Relaxed point defects in Bi3VO7 (P-1)

Each is one defect in a periodic cell, named by the atoms that it adds and removes. Nearby atoms may have rearranged, and its site needn't be the most stable one. Unless it was free, the lattice is the bulk crystal's, which may come from another functional.

One interstitial H atom (Bi24HO56V8, charge +1), loosely relaxed in HSE06:
89
Lattice="5.5054 -8.5269 0.0891 5.9641 8.5668 0.0122 0.7191 2.1506 14.0241" pbc="T T T"
Bi 1.468 -1.029 0.675
Bi 7.264 -1.039 0.733
O 4.057 -2.397 0.802
O 9.673 -2.405 0.832
O 5.709 -7.856 1.242
O 4.886 -5.107 1.212
O 3.002 0.533 1.206
O 5.924 0.639 1.2
O 5.087 3.436 1.165
O 8.743 0.541 1.284
Bi 6.955 2.383 1.836
Bi 6.793 -6.162 1.938
V 4.41 -3.641 1.943
V 4.607 4.932 1.87
O 5.918 5.484 2.816
O 3.047 -3.919 2.933
O 5.688 -3.153 2.964
O 2.005 -1.069 2.999
Bi 3.984 -0.125 3.003
O 3.301 4.639 2.95
O 7.726 -1.058 3.067
Bi 9.715 -0.101 3.099
O 5.745 -6.528 3.824
O 3.118 1.63 3.796
O 5.975 2.067 3.791
O 8.861 1.633 3.935
Bi 7.549 5.95 4.356
Bi 7.318 -2.579 4.451
Bi 4.317 3.088 4.794
Bi 10.107 3.068 4.928
O 6.117 7.433 5.314
O 3.163 -1.255 5.365
O 5.89 -1.121 5.429
O 8.881 -1.147 5.439
Bi 1.338 0.972 5.506
Bi 7.085 1.029 5.535
O 2.095 3.101 6.118
O 7.897 3.095 6.224
O 5.045 1.675 6.28
V 4.751 6.927 6.286
V 4.502 -1.642 6.372
O 10.842 1.658 6.354
O 4.779 5.297 6.393
O 4.584 -3.265 6.535
O 7.594 5.521 7.543
O 7.384 -3.071 7.668
V 7.48 -4.702 7.792
O 1.386 0.612 7.803
V 7.718 3.909 7.767
O 4.354 -0.853 7.944
O 7.075 0.653 7.872
O 10.165 -0.865 7.965
Bi 5.096 1.381 8.403
Bi 10.891 1.27 8.617
O 3.369 3.421 8.631
O 6.311 3.384 8.69
O 6.126 -5.231 8.782
O 9.047 3.584 8.811
Bi 7.938 -0.878 9.119
Bi 2.109 -0.837 9.201
H 5.294 -0.864 9.729
Bi 4.864 4.828 9.741
Bi 4.721 -3.768 9.859
O 3.353 0.55 10.227
O 6.027 -0.554 10.3
O 8.926 0.571 10.317
O 6.446 8.724 10.314
O 8.743 -2.462 11.054
Bi 2.471 2.26 11.05
Bi 8.218 2.356 11.142
O 10.226 3.2 11.128
O 4.44 3.27 11.064
O 9.119 6.062 11.129
O 6.455 5.302 11.3
O 6.238 -3.538 11.589
V 7.806 5.827 12.213
Bi 5.476 8.367 12.237
V 7.587 -2.763 12.297
Bi 5.157 -0.275 12.504
O 6.26 1.49 12.785
O 3.445 1.66 12.881
O 9.198 1.686 12.935
O 7.37 7.338 12.915
O 6.523 10.092 12.877
O 7.073 -1.276 13.005
O 8.235 4.644 13.347
Bi 4.965 3.231 13.378
O 2.741 4.713 13.355
Bi 10.727 3.259 13.474

One interstitial H atom (Bi24HO56V8, atomic moments summing to 0.9 μB), loosely relaxed in HSE06:
89
Lattice="5.5054 -8.5269 0.0891 5.9641 8.5668 0.0122 0.7191 2.1506 14.0241" pbc="T T T"
Bi 7.268 -1.055 0.735
Bi 1.474 -1.003 0.655
O 4.057 -2.391 0.783
O 9.634 -2.424 0.842
O 4.906 -5.086 1.206
O 3.011 0.548 1.203
O 5.918 0.615 1.195
O 5.075 3.427 1.197
O 5.721 -7.837 1.255
O 8.735 0.527 1.297
Bi 6.809 -6.151 1.941
V 4.401 -3.629 1.933
Bi 6.942 2.353 1.852
V 4.588 4.929 1.887
O 5.897 5.504 2.822
O 3.027 -3.931 2.896
O 5.655 -3.12 2.972
O 2.017 -1.064 2.984
Bi 4.007 -0.094 2.994
O 3.283 4.643 2.972
O 7.725 -1.065 3.081
Bi 9.711 -0.114 3.097
O 5.765 -6.471 3.832
O 3.111 1.641 3.784
O 5.951 1.969 3.77
O 8.877 1.617 3.948
Bi 7.544 5.977 4.347
Bi 7.292 -2.577 4.474
Bi 4.287 3.104 4.831
Bi 10.1 3.096 4.91
O 6.086 7.394 5.313
O 3.145 -1.222 5.369
O 8.859 -1.17 5.45
O 5.867 -1.109 5.41
Bi 1.378 1.039 5.51
Bi 7.071 1.024 5.525
O 2.242 3.052 6.049
O 7.88 3.111 6.195
O 5.045 1.678 6.289
V 4.733 6.888 6.292
V 4.484 -1.641 6.358
O 10.891 1.761 6.374
O 4.725 5.251 6.437
O 4.536 -3.27 6.477
O 7.589 5.518 7.549
O 7.255 -3.008 7.682
V 7.532 -4.657 7.782
O 1.422 0.641 7.815
V 7.733 3.904 7.751
O 4.335 -0.874 7.932
O 10.172 -0.884 7.943
O 7.094 0.647 7.864
Bi 5.11 1.371 8.412
Bi 10.946 1.348 8.619
O 3.393 3.344 8.742
O 6.337 3.367 8.689
O 9.087 3.573 8.753
O 6.132 -5.256 8.889
Bi 7.961 -0.898 9.086
Bi 2.12 -0.839 9.202
Bi 4.858 4.799 9.707
Bi 4.774 -3.806 9.84
H 5.297 -0.884 9.752
O 3.389 0.529 10.229
O 6.043 -0.579 10.298
O 8.936 0.555 10.345
O 6.492 8.757 10.332
O 8.685 -2.535 11.007
Bi 2.528 2.284 10.977
Bi 8.198 2.324 11.145
O 10.191 3.203 11.136
O 4.507 3.263 11.082
O 9.099 6.099 11.145
O 6.451 5.339 11.314
O 6.194 -3.574 11.662
V 7.803 5.844 12.227
Bi 5.5 8.37 12.22
V 7.574 -2.782 12.298
Bi 5.162 -0.273 12.478
O 6.279 1.481 12.766
O 3.462 1.667 12.871
O 9.168 1.699 12.949
O 7.362 7.359 12.943
O 6.49 10.106 12.896
O 7.085 -1.276 12.989
Bi 4.976 3.228 13.363
Bi 10.698 3.274 13.447
O 2.773 4.724 13.355
O 8.235 4.651 13.358

One interstitial H atom (Bi24HO56V8, charge -1), loosely relaxed in HSE06:
89
Lattice="5.5054 -8.5269 0.0891 5.9641 8.5668 0.0122 0.7191 2.1506 14.0241" pbc="T T T"
Bi 1.487 -1.102 0.635
O 3.687 -2.629 0.67
Bi 7.265 -1.056 0.797
O 4.315 6.111 0.761
O 5.091 3.394 1.139
O 5.689 -7.913 1.202
O 3.022 0.444 1.238
O 8.786 0.58 1.22
O 5.954 0.623 1.262
O 4.901 -5.093 1.363
V 4.416 -3.532 1.887
Bi 7.025 2.328 1.935
V 4.634 4.865 1.873
Bi 6.716 -6.247 2.021
O 5.768 -2.619 2.448
O 3.24 4.605 2.852
O 5.937 5.299 2.906
O 1.951 -1.103 3.028
O 7.765 -0.984 2.995
Bi 3.94 -0.143 3.097
Bi 9.782 0 3.076
O 3.286 -3.722 3.163
O 5.572 -6.88 3.778
O 3.068 1.623 3.842
O 8.762 1.698 3.761
O 5.925 1.995 3.78
H 5.844 -4.442 4.23
Bi 7.249 -2.607 4.243
Bi 7.532 5.92 4.409
Bi 4.241 -5.426 4.879
Bi 4.31 3.036 4.885
O 3.121 -1.236 5.396
O 5.838 -1.173 5.368
O 8.872 -1.199 5.388
O 6.099 7.391 5.4
Bi 7.063 1.023 5.533
Bi 1.324 0.887 5.574
O 2.203 3.032 6.2
O 7.616 3.135 6.237
O 5.047 1.585 6.264
V 4.671 6.893 6.304
V 4.486 -1.668 6.36
O 10.922 1.701 6.399
O 4.482 -3.298 6.537
O 4.703 5.261 6.462
O 7.335 -3.072 7.652
O 7.504 5.499 7.685
V 7.488 -4.691 7.826
O 1.388 0.504 7.832
O 7.097 0.572 7.832
V 7.627 3.866 7.804
O 4.376 -0.907 7.928
O 10.021 -0.848 7.957
Bi 5.131 1.205 8.543
Bi 10.875 1.216 8.626
O 9.036 3.471 8.726
O 6.107 -5.241 8.759
O 6.299 3.315 8.815
O 3.308 3.497 8.782
Bi 7.838 -0.839 9.249
Bi 2.126 -0.886 9.267
Bi 4.681 -3.765 9.728
Bi 4.91 4.831 9.793
O 6.195 0.137 10.321
O 3.322 0.589 10.27
O 9.049 0.577 10.279
O 6.411 8.586 10.307
Bi 8.254 2.32 11.126
Bi 2.491 2.35 11.075
O 4.471 3.292 11.142
O 10.234 3.252 11.074
O 9.208 6.097 11.182
O 6.344 -3.339 11.264
O 8.945 -2.412 11.261
O 6.569 5.274 11.283
Bi 5.19 -0.183 12.227
V 7.883 5.814 12.24
V 7.592 -2.736 12.274
Bi 5.475 8.328 12.265
O 6.554 10.066 12.821
O 6.243 1.514 12.935
O 9.277 1.647 12.885
O 3.443 1.676 12.888
O 7.397 7.308 12.945
O 7.03 -1.263 12.959
O 2.503 4.635 13.347
O 8.308 4.613 13.348
Bi 10.746 3.232 13.446
Bi 4.99 3.211 13.478

One interstitial H atom (Bi24HO56V8, charge -2, atomic moments summing to 0.9 μB), loosely relaxed in HSE06:
89
Lattice="5.5054 -8.5269 0.0891 5.9641 8.5668 0.0122 0.7191 2.1506 14.0241" pbc="T T T"
O 3.823 -2.571 0.647
H 8.861 -3.232 0.684
Bi 1.336 -1.123 0.714
Bi 7.182 -1.068 0.757
O 4.976 3.32 1.141
O 4.859 -5.158 1.18
O 8.802 0.389 1.227
O 2.95 0.532 1.242
O 5.845 0.602 1.233
O 5.664 -7.881 1.307
O 5.224 6.508 1.559
V 4.383 -3.646 1.822
Bi 6.778 -6.173 1.886
V 4.556 4.946 1.853
Bi 6.769 2.496 1.988
O 5.749 -2.96 2.599
O 1.876 -1.227 2.942
O 3.164 -3.908 3.005
O 7.761 -1.088 3.038
Bi 3.91 -0.133 3.063
Bi 9.749 -0.119 3.074
O 3.273 4.655 3.134
O 6.032 4.509 3.287
O 5.794 1.731 3.75
O 5.768 -6.401 3.814
O 3.035 1.627 3.814
O 8.807 1.668 3.862
Bi 7.274 -2.685 4.313
Bi 7.48 5.764 4.338
Bi 4.398 3.102 4.746
Bi 10.026 3.04 4.895
O 3.125 -1.054 5.339
O 6.032 7.3 5.321
O 8.818 -1.382 5.425
O 5.835 -1.078 5.378
Bi 1.301 0.974 5.479
Bi 7.026 0.921 5.565
O 2.043 3.036 6.178
O 7.78 3.143 6.173
V 4.436 -1.558 6.309
O 5.13 1.649 6.308
O 10.755 1.577 6.308
V 4.682 6.804 6.305
O 4.43 -3.197 6.394
O 4.784 5.179 6.523
O 7.27 -3.079 7.634
O 7.595 5.509 7.654
V 7.412 -4.699 7.814
O 1.333 0.517 7.778
V 7.677 3.874 7.752
O 10.033 -0.906 7.946
O 4.316 -0.847 7.917
O 7.104 0.56 7.853
Bi 5.12 1.253 8.523
Bi 10.809 1.175 8.562
O 6.306 3.341 8.712
O 9.041 3.437 8.698
O 3.261 3.492 8.737
O 6.035 -5.247 8.751
Bi 2.118 -0.845 9.221
Bi 7.789 -0.851 9.294
Bi 4.639 -3.763 9.741
Bi 4.913 4.839 9.698
O 3.276 0.626 10.237
O 6.193 0.18 10.331
O 9.032 0.569 10.302
O 6.342 8.568 10.267
O 4.533 3.304 11.048
O 6.42 -3.237 11.052
Bi 8.162 2.303 11.141
Bi 2.562 2.415 11.109
O 10.16 3.29 11.119
O 6.669 5.269 11.062
O 3.296 -2.386 11.227
O 9.024 -2.373 11.281
V 7.6 -2.725 12.194
Bi 5.124 -0.135 12.239
V 7.861 5.812 12.169
Bi 5.402 8.327 12.174
O 3.533 1.647 12.842
O 7.01 -1.301 12.924
O 6.292 1.521 12.894
O 9.172 1.636 12.901
O 7.265 7.256 12.901
O 6.449 10.052 12.865
O 7.906 -3.994 13.278
O 8.216 4.584 13.269
Bi 5.012 3.212 13.549
Bi 10.674 3.208 13.495

One interstitial Ag atom (AgBi24O56V8, charge +1), loosely relaxed in r2SCAN:
89
Lattice="5.5054 -8.5269 0.0891 5.9641 8.5668 0.0122 0.7191 2.1506 14.0241" pbc="T T T"
Bi 1.413 -1.179 0.612
Bi 7.169 -0.814 0.703
O 3.835 -2.493 0.775
Ag 7.449 -3.732 0.857
O 4.772 6.398 0.971
O 5.243 3.605 1.064
O 2.891 0.493 1.203
O 5.9 0.838 1.164
O 5.582 -8.007 1.318
O 4.815 -5.173 1.258
O 8.721 0.678 1.319
V 4.292 -3.668 1.929
V 4.744 4.986 1.927
Bi 6.735 -6.372 2.044
Bi 7.095 2.464 1.968
O 8.627 -3.808 2.652
O 5.614 -3.06 2.881
O 1.896 -1.159 3.028
Bi 3.887 -0.184 3.019
O 8.935 4.596 3.031
O 7.676 -0.983 3.061
Bi 9.75 -0.089 3.088
O 5.789 5.139 3.282
O 3.033 1.616 3.766
O 5.939 1.993 3.78
O 5.67 -6.671 3.861
O 8.814 1.663 3.901
Bi 7.292 -2.572 4.382
Bi 7.562 5.906 4.511
Bi 4.328 3.05 4.836
Bi 10.064 3.053 4.97
O 8.891 -1.259 5.409
O 5.885 -1.176 5.407
O 3.157 -1.149 5.381
Bi 7.042 0.969 5.532
O 6.133 7.393 5.478
Bi 1.341 0.94 5.627
O 2.13 3.095 6.147
O 7.852 3.098 6.151
O 5.04 1.646 6.262
V 4.492 -1.65 6.382
O 10.794 1.612 6.396
V 4.707 6.857 6.365
O 4.452 -3.3 6.516
O 4.801 5.209 6.513
O 7.313 -2.965 7.558
O 7.696 5.446 7.687
V 7.485 -4.598 7.785
O 7.083 0.622 7.842
V 7.704 3.792 7.767
O 1.442 0.61 7.874
O 4.386 -0.907 7.966
O 10.036 -0.879 8.022
Bi 5.109 1.277 8.576
O 6.104 -5.163 8.728
Bi 10.874 1.223 8.662
O 6.316 3.311 8.73
O 3.336 3.62 8.726
O 9.047 3.296 8.752
Bi 2.166 -0.911 9.239
Bi 7.801 -0.809 9.271
Bi 4.602 -3.725 9.615
Bi 4.951 4.82 9.815
O 9.11 0.57 10.348
O 6.445 8.589 10.334
O 6.245 0.344 10.366
O 3.395 0.476 10.361
O 6.253 -2.807 10.9
Bi 2.414 2.301 11.087
Bi 8.275 2.359 11.09
O 4.474 3.204 11.072
O 10.296 3.339 11.105
O 9.04 6.046 11.058
O 8.973 -2.463 11.219
O 6.468 5.088 11.599
V 7.508 -2.769 12.068
Bi 5.075 -0.088 12.166
V 7.87 5.814 12.311
Bi 5.5 8.387 12.254
O 3.496 1.58 12.832
O 6.613 10.14 12.777
O 7.617 -4.257 12.908
O 6.252 1.579 12.934
O 7.435 7.392 12.903
O 9.256 1.756 12.952
O 7.136 -1.386 13.053
Bi 4.955 3.266 13.382
Bi 10.764 3.356 13.492
O 8.532 4.768 13.492

One interstitial Ag atom (AgBi24O56V8, charge +3), loosely relaxed in r2SCAN:
89
Lattice="5.5054 -8.5269 0.0891 5.9641 8.5668 0.0122 0.7191 2.1506 14.0241" pbc="T T T"
Bi 1.412 -1.195 0.577
O 3.847 -2.503 0.673
Bi 7.131 -0.827 0.749
Ag 7.447 -3.737 0.849
O 5.17 3.638 1.047
O 4.702 6.444 1.093
O 4.925 -5.099 1.161
O 2.862 0.484 1.15
O 5.809 0.813 1.217
O 5.556 -8.026 1.262
O 8.668 0.741 1.383
Bi 7.022 2.485 1.792
V 4.276 -3.666 1.868
Bi 6.682 -6.402 2.024
V 4.682 4.99 1.977
O 8.569 -3.831 2.713
O 5.493 -2.967 2.889
O 8.887 4.484 2.893
O 1.912 -1.185 2.972
O 7.7 -1.047 3.028
Bi 3.899 -0.158 2.952
Bi 9.742 -0.176 3.066
O 5.746 5.093 3.321
O 3.016 1.618 3.743
O 5.464 -6.729 3.794
O 5.975 1.992 3.85
Bi 7.229 -2.575 4.367
O 8.687 1.35 4.371
Bi 7.591 5.878 4.438
Bi 4.22 3.099 4.842
Bi 10.015 3.011 5.027
O 3.216 -1.13 5.335
O 6.017 -0.885 5.335
O 8.921 -1.431 5.401
O 6.151 7.336 5.443
Bi 1.314 0.886 5.582
Bi 6.91 1.156 5.551
O 2.137 3.068 6.121
O 7.75 3.119 6.134
O 4.75 -3.173 6.288
V 4.599 -1.525 6.289
O 4.994 1.718 6.295
V 4.747 6.752 6.349
O 10.866 1.695 6.444
O 4.891 5.104 6.534
O 7.183 0.668 7.589
O 7.476 -3.064 7.696
O 7.7 5.46 7.664
V 7.528 -4.715 7.814
O 1.434 0.562 7.798
V 7.711 3.812 7.786
O 4.426 -0.886 7.902
O 10.074 -0.947 7.996
Bi 5.128 1.255 8.648
O 9.14 3.345 8.621
Bi 10.911 1.234 8.67
O 3.411 3.364 8.667
O 6.158 -5.233 8.805
O 6.403 3.296 8.837
Bi 7.933 -0.872 9.145
Bi 2.195 -0.938 9.16
Bi 4.901 4.78 9.734
Bi 4.608 -3.806 9.752
O 3.455 0.506 10.206
O 6.339 0.283 10.29
O 6.554 8.635 10.313
O 9.156 0.452 10.372
O 8.563 -2.611 10.79
Bi 2.458 2.236 11.033
O 4.496 3.181 11.041
O 8.872 5.894 10.984
Bi 8.188 2.181 11.146
O 10.208 3.181 11.094
O 5.932 -3.197 11.509
O 6.208 5.339 11.603
V 7.476 -2.823 12.138
Bi 5.176 -0.118 12.234
Bi 5.538 8.367 12.181
V 7.727 5.807 12.277
O 3.524 1.522 12.79
O 6.593 10.138 12.75
O 7.277 -1.285 12.942
O 6.302 1.578 12.893
O 7.481 7.408 12.892
O 9.229 1.68 13.003
O 2.506 4.405 13.027
Bi 4.891 3.28 13.352
Bi 10.724 3.29 13.431
O 8.27 4.674 13.462

One interstitial Ag atom (AgBi24O56V8, charge -1), loosely relaxed in r2SCAN:
89
Lattice="5.5054 -8.5269 0.0891 5.9641 8.5668 0.0122 0.7191 2.1506 14.0241" pbc="T T T"
Ag 8.392 -3.797 0.281
O 3.734 -2.544 0.657
Bi 1.384 -1.122 0.715
Bi 7.208 -1.123 0.699
O 4.793 -5.179 1.216
O 8.766 0.485 1.247
O 2.932 0.578 1.215
O 5.247 3.504 1.183
O 5.782 0.652 1.272
O 5.613 -7.89 1.352
O 5.14 6.48 1.527
V 4.409 -3.602 1.815
Bi 6.752 -6.161 1.926
Bi 7.003 2.297 1.977
V 4.912 4.9 2.158
O 5.871 -2.913 2.444
O 1.922 -1.124 3.031
O 7.778 -1.066 3.014
Bi 9.792 -0.117 3.045
Bi 4.042 -0.018 2.984
O 3.497 4.719 3.149
O 3.316 -3.793 3.15
O 6.196 4.675 3.327
O 3.077 1.7 3.779
O 5.86 1.734 3.785
O 8.809 1.69 3.835
O 5.781 -6.307 3.855
Bi 7.29 -2.646 4.303
Bi 7.704 5.942 4.516
Bi 4.412 3.022 4.913
Bi 10.012 3.068 4.944
O 5.896 -1.15 5.348
O 8.853 -1.4 5.396
O 6.098 7.311 5.423
O 3.153 -1.009 5.473
Bi 1.336 0.965 5.512
Bi 7.069 0.891 5.578
O 2.193 3.034 6.149
O 7.661 3.117 6.133
O 5.064 1.492 6.3
O 10.757 1.532 6.303
V 4.695 6.793 6.343
O 4.411 -3.231 6.42
V 4.518 -1.577 6.37
O 4.806 5.161 6.605
O 7.29 -2.997 7.477
O 7.667 5.449 7.697
V 7.429 -4.624 7.756
O 1.403 0.566 7.771
V 7.612 3.792 7.751
O 7.105 0.627 7.872
O 4.486 -0.938 8.005
O 10.004 -0.895 7.969
O 5.987 -5.166 8.598
Bi 5.091 1.248 8.589
Bi 10.836 1.175 8.573
O 8.969 3.243 8.687
O 6.228 3.339 8.736
O 3.216 3.609 8.774
Bi 2.131 -0.887 9.216
Bi 7.762 -0.867 9.266
Bi 4.502 -3.752 9.587
Bi 4.872 4.862 9.788
O 6.368 8.513 10.229
O 6.206 0.26 10.344
O 9.069 0.524 10.316
O 3.3 0.562 10.292
O 6.287 -2.956 10.709
Bi 8.216 2.301 11.089
Bi 2.403 2.376 11.124
O 4.423 3.273 11.08
O 10.22 3.306 11.064
O 8.893 -2.405 11.249
O 9.129 6.12 11.152
O 6.526 5.139 11.355
V 7.381 -2.763 12.028
Bi 5.002 -0.129 12.169
Bi 5.362 8.375 12.194
V 7.834 5.806 12.272
O 7.45 -4.227 12.922
O 6.797 -1.412 12.911
O 6.225 1.499 12.908
O 9.23 1.646 12.883
O 3.45 1.659 12.857
O 7.319 7.318 12.92
O 6.521 10.086 12.866
Bi 4.994 3.214 13.441
O 8.341 4.656 13.439
Bi 10.736 3.287 13.496

One interstitial Ag atom (AgBi24O56V8, atomic moments summing to 0.7 μB), loosely relaxed in r2SCAN:
89
Lattice="5.5054 -8.5269 0.0891 5.9641 8.5668 0.0122 0.7191 2.1506 14.0241" pbc="T T T"
Ag 8.195 -3.844 0.353
O 3.752 -2.544 0.666
Bi 1.385 -1.133 0.684
Bi 7.161 -0.995 0.716
O 5.169 3.554 1.101
O 4.776 -5.197 1.212
O 2.916 0.55 1.201
O 5.845 0.692 1.229
O 5.595 -7.923 1.344
O 8.711 0.585 1.272
O 4.993 6.472 1.384
V 4.411 -3.617 1.82
Bi 6.714 -6.205 1.945
Bi 7.039 2.347 1.998
V 4.885 4.916 2.104
O 5.89 -2.959 2.446
O 1.912 -1.135 3.025
O 7.741 -1.022 3.031
Bi 3.963 -0.066 3
Bi 9.766 -0.093 3.038
O 3.424 4.718 3.025
O 3.312 -3.794 3.151
O 6.161 4.749 3.273
O 3.045 1.67 3.783
O 8.782 1.718 3.808
O 5.861 1.772 3.766
O 5.739 -6.382 3.851
Bi 7.292 -2.634 4.297
Bi 7.683 5.935 4.523
Bi 4.38 3.016 4.89
Bi 10.005 3.075 4.951
O 8.867 -1.395 5.387
O 5.891 -1.148 5.363
O 3.154 -1.026 5.433
O 6.107 7.319 5.433
Bi 1.321 0.959 5.538
Bi 7.053 0.901 5.565
O 2.176 3.045 6.147
O 7.706 3.114 6.136
O 5.065 1.533 6.293
O 10.743 1.539 6.32
V 4.698 6.795 6.346
O 4.419 -3.24 6.416
V 4.508 -1.586 6.364
O 4.815 5.159 6.585
O 7.315 -2.999 7.525
O 7.687 5.442 7.708
V 7.45 -4.631 7.77
O 1.409 0.575 7.801
V 7.639 3.784 7.756
O 7.101 0.602 7.859
O 4.443 -0.936 7.994
O 10.009 -0.902 7.98
O 6.02 -5.173 8.64
Bi 5.108 1.245 8.589
Bi 10.837 1.186 8.584
O 8.995 3.238 8.697
O 6.26 3.317 8.741
O 3.254 3.576 8.767
Bi 2.149 -0.904 9.216
Bi 7.785 -0.862 9.272
Bi 4.52 -3.752 9.593
Bi 4.896 4.831 9.792
O 3.35 0.508 10.319
O 9.102 0.519 10.337
O 6.401 8.545 10.277
O 6.249 0.302 10.368
O 6.229 -2.881 10.795
Bi 2.42 2.328 11.102
Bi 8.221 2.287 11.09
O 4.453 3.229 11.079
O 10.225 3.315 11.081
O 9.094 6.103 11.115
O 8.906 -2.456 11.232
O 6.498 5.129 11.43
V 7.412 -2.785 12.041
Bi 5.043 -0.135 12.177
Bi 5.438 8.373 12.194
V 7.842 5.808 12.281
O 3.48 1.6 12.839
O 6.544 10.108 12.818
O 7.51 -4.261 12.909
O 6.246 1.51 12.939
O 9.226 1.677 12.917
O 7.357 7.344 12.921
O 6.969 -1.426 13.006
Bi 4.971 3.215 13.416
O 8.405 4.687 13.446
Bi 10.712 3.311 13.465

One interstitial Ag atom (AgBi24O56V8, charge +3), loosely relaxed in HSE06:
89
Lattice="5.5054 -8.5269 0.0891 5.9641 8.5668 0.0122 0.7191 2.1506 14.0241" pbc="T T T"
Bi 1.432 -1.157 0.583
O 3.853 -2.541 0.68
Bi 7.133 -0.81 0.739
Ag 7.459 -3.751 0.853
O 2.875 0.475 1.147
O 5.177 3.64 1.09
O 4.678 6.428 1.112
O 5.575 -8.019 1.243
O 4.92 -5.108 1.19
O 5.834 0.822 1.199
O 8.667 0.725 1.386
Bi 7.008 2.492 1.775
V 4.286 -3.667 1.879
Bi 6.627 -6.389 2.033
V 4.69 4.997 2.003
O 8.591 -3.828 2.742
O 5.51 -2.964 2.861
O 8.922 4.501 2.911
O 1.926 -1.182 2.969
O 7.698 -1.062 3.011
Bi 3.874 -0.15 2.951
Bi 9.695 -0.192 3.082
O 5.77 5.134 3.318
O 5.445 -6.709 3.8
O 3.025 1.613 3.756
O 5.981 2.01 3.87
Bi 7.22 -2.564 4.357
O 8.679 1.308 4.433
Bi 7.594 5.899 4.428
Bi 4.201 3.083 4.84
Bi 9.986 2.981 5.035
O 3.234 -1.11 5.33
O 6.037 -0.847 5.332
O 8.944 -1.457 5.357
O 6.156 7.347 5.429
Bi 1.302 0.899 5.588
Bi 6.886 1.183 5.566
O 2.149 3.052 6.148
O 4.77 -3.118 6.245
O 7.738 3.111 6.166
V 4.611 -1.494 6.268
O 4.98 1.725 6.294
V 4.752 6.769 6.323
O 10.88 1.708 6.451
O 4.899 5.15 6.527
O 7.165 0.67 7.573
O 7.463 -3.1 7.698
O 7.707 5.432 7.687
V 7.522 -4.726 7.828
O 1.414 0.53 7.786
V 7.707 3.806 7.811
O 4.432 -0.88 7.876
O 10.059 -0.925 7.956
O 9.125 3.341 8.642
Bi 5.136 1.231 8.652
Bi 10.918 1.208 8.659
O 3.394 3.38 8.691
O 6.153 -5.242 8.802
O 6.398 3.304 8.845
Bi 7.937 -0.863 9.142
Bi 2.204 -0.929 9.16
Bi 4.892 4.77 9.742
Bi 4.614 -3.826 9.76
O 3.432 0.523 10.183
O 6.313 0.223 10.278
O 9.137 0.464 10.347
O 6.539 8.583 10.296
O 8.559 -2.589 10.781
Bi 2.488 2.243 11.031
O 4.486 3.192 11.049
O 8.86 5.866 10.984
Bi 8.223 2.193 11.134
O 10.211 3.177 11.1
O 5.953 -3.207 11.497
O 6.226 5.315 11.608
V 7.479 -2.81 12.119
Bi 5.215 -0.139 12.248
Bi 5.583 8.341 12.18
V 7.728 5.796 12.266
O 3.514 1.534 12.79
O 6.577 10.122 12.754
O 7.259 -1.286 12.929
O 6.287 1.567 12.9
O 7.477 7.393 12.867
O 9.206 1.709 13.003
O 2.525 4.461 13.012
Bi 4.887 3.25 13.351
Bi 10.725 3.26 13.439
O 8.267 4.709 13.471

One interstitial Ag atom (AgBi24O56V8, charge +1), loosely relaxed in HSE06:
89
Lattice="5.5054 -8.5269 0.0891 5.9641 8.5668 0.0122 0.7191 2.1506 14.0241" pbc="T T T"
Bi 1.425 -1.145 0.617
Bi 7.184 -0.798 0.7
Ag 7.448 -3.727 0.849
O 3.836 -2.534 0.796
O 4.753 6.37 0.969
O 5.928 0.838 1.15
O 5.249 3.596 1.093
O 2.902 0.482 1.2
O 5.603 -7.994 1.306
O 4.827 -5.171 1.291
O 8.733 0.663 1.31
V 4.742 4.983 1.937
Bi 6.691 -6.352 2.044
V 4.302 -3.673 1.951
Bi 7.064 2.476 1.95
O 8.635 -3.811 2.655
O 5.622 -3.048 2.869
O 3.006 -3.957 3.048
O 1.901 -1.163 3.021
Bi 3.858 -0.189 3.023
O 7.681 -0.984 3.052
Bi 9.715 -0.095 3.091
O 5.8 5.171 3.265
O 3.051 1.611 3.775
O 5.949 2.03 3.778
O 5.687 -6.623 3.872
O 8.83 1.646 3.925
Bi 7.285 -2.557 4.371
Bi 7.557 5.924 4.507
Bi 4.317 3.037 4.828
Bi 10.054 3.039 4.979
O 8.899 -1.262 5.388
O 3.162 -1.15 5.363
O 5.884 -1.162 5.389
Bi 7.031 0.992 5.535
O 6.13 7.407 5.46
Bi 1.336 0.958 5.631
O 2.142 3.083 6.186
O 7.848 3.086 6.183
O 5.052 1.669 6.258
V 4.709 6.878 6.342
V 4.495 -1.629 6.355
O 10.816 1.628 6.404
O 4.465 -3.259 6.494
O 4.806 5.251 6.495
O 7.313 -3.003 7.584
O 7.682 5.416 7.701
V 7.484 -4.615 7.814
O 7.065 0.611 7.839
V 7.693 3.784 7.785
O 4.382 -0.891 7.929
O 1.423 0.587 7.863
O 10.031 -0.862 7.989
Bi 5.115 1.26 8.565
O 6.106 -5.174 8.748
Bi 10.881 1.201 8.651
O 6.314 3.3 8.742
O 3.33 3.618 8.75
O 9.033 3.304 8.763
Bi 2.175 -0.894 9.242
Bi 7.805 -0.794 9.27
Bi 4.609 -3.743 9.617
Bi 4.947 4.806 9.831
O 9.087 0.586 10.325
O 6.437 8.556 10.321
O 6.229 0.307 10.361
O 3.381 0.49 10.357
O 6.245 -2.839 10.913
O 9.006 6.022 11.046
Bi 2.45 2.299 11.093
Bi 8.3 2.377 11.073
O 4.474 3.203 11.09
O 10.288 3.343 11.106
O 8.957 -2.473 11.203
O 6.47 5.081 11.612
V 7.505 -2.769 12.062
Bi 5.118 -0.106 12.178
Bi 5.546 8.371 12.248
V 7.862 5.806 12.3
O 3.494 1.581 12.845
O 6.598 10.133 12.787
O 7.623 -4.23 12.917
O 7.427 7.375 12.888
O 7.135 -1.38 13.03
O 6.239 1.561 12.95
O 9.227 1.782 12.95
Bi 4.955 3.239 13.385
Bi 10.753 3.328 13.485
O 8.527 4.795 13.476
